Relaxed structures from a DFT study of an adlayer of atomic C on Ir(111)

They can include metastable forms and reference structures, such as a clean host or a free molecule. Learned potentials proposed many of the starting structures, and made any amorphous part.

A slab (C16Ir96), relaxed in rev-vdW-DF2 with the first 64 atoms held:
112
Lattice="10.9144 0 0 -5.4572 9.4522 0 0 0 27.5" pbc="T T F"
Ir 1.364 0.788 6
Ir 4.093 0.788 6
Ir 6.822 0.788 6
Ir 9.55 0.788 6
Ir 0 3.151 6
Ir 2.729 3.151 6
Ir 5.457 3.151 6
Ir 8.186 3.151 6
Ir -1.364 5.514 6
Ir 1.364 5.514 6
Ir 4.093 5.514 6
Ir 6.822 5.514 6
Ir -2.729 7.877 6
Ir 0 7.877 6
Ir 2.729 7.877 6
Ir 5.457 7.877 6
Ir 0 0 8.228
Ir 2.729 0 8.228
Ir 5.457 0 8.228
Ir 8.186 0 8.228
Ir -1.364 2.363 8.228
Ir 1.364 2.363 8.228
Ir 4.093 2.363 8.228
Ir 6.822 2.363 8.228
Ir -2.729 4.726 8.228
Ir 0 4.726 8.228
Ir 2.729 4.726 8.228
Ir 5.457 4.726 8.228
Ir -4.093 7.089 8.228
Ir -1.364 7.089 8.228
Ir 1.364 7.089 8.228
Ir 4.093 7.089 8.228
Ir 0 1.575 10.456
Ir 2.729 1.575 10.456
Ir 5.457 1.575 10.456
Ir 8.186 1.575 10.456
Ir -1.364 3.938 10.456
Ir 1.364 3.938 10.456
Ir 4.093 3.938 10.456
Ir 6.822 3.938 10.456
Ir -2.729 6.301 10.456
Ir 0 6.301 10.456
Ir 2.729 6.301 10.456
Ir 5.457 6.301 10.456
Ir -4.093 8.665 10.456
Ir -1.364 8.665 10.456
Ir 1.364 8.665 10.456
Ir 4.093 8.665 10.456
Ir 1.364 0.788 12.684
Ir 4.093 0.788 12.684
Ir 6.822 0.788 12.684
Ir 9.55 0.788 12.684
Ir 0 3.151 12.684
Ir 2.729 3.151 12.684
Ir 5.457 3.151 12.684
Ir 8.186 3.151 12.684
Ir -1.364 5.514 12.684
Ir 1.364 5.514 12.684
Ir 4.093 5.514 12.684
Ir 6.822 5.514 12.684
Ir -2.729 7.877 12.684
Ir 0 7.877 12.684
Ir 2.729 7.877 12.684
Ir 5.457 7.877 12.684
Ir -1.361 2.36 14.884
Ir 1.368 2.361 14.884
Ir 4.097 2.361 14.884
Ir 6.825 2.36 14.884
Ir -2.725 4.723 14.884
Ir 0.004 4.723 14.884
Ir 2.733 4.723 14.885
Ir 5.461 4.724 14.885
Ir -4.089 7.086 14.884
Ir -1.361 7.086 14.884
Ir 1.368 7.086 14.884
Ir 4.097 7.086 14.884
Ir -5.453 9.45 14.884
Ir -2.725 9.45 14.884
Ir 0.004 9.45 14.884
Ir 2.732 9.449 14.884
Ir 1.363 8.663 17.25
Ir -0.001 1.574 17.25
Ir 2.728 1.573 17.252
Ir 5.458 1.573 17.252
Ir 8.186 1.574 17.251
Ir -1.364 3.937 17.25
Ir 1.362 3.937 17.252
Ir 4.093 3.937 17.255
Ir 6.823 3.937 17.253
Ir -2.727 6.301 17.252
Ir -0.001 6.301 17.251
Ir 2.727 6.301 17.252
Ir 5.458 6.302 17.252
Ir -4.093 8.664 17.251
Ir -1.364 8.663 17.251
Ir 4.092 8.664 17.251
C 2.719 0.004 18.494
C 5.447 0.003 18.494
C 8.175 0.005 18.492
C 10.904 0.005 18.493
C 1.353 2.367 18.492
C 4.083 2.366 18.49
C 6.813 2.367 18.493
C 9.54 2.368 18.494
C -0.012 4.731 18.494
C 2.716 4.732 18.491
C 5.448 4.731 18.49
C 8.177 4.731 18.492
C -1.374 7.095 18.495
C 1.353 7.095 18.494
C 4.082 7.095 18.491
C 6.813 7.094 18.492
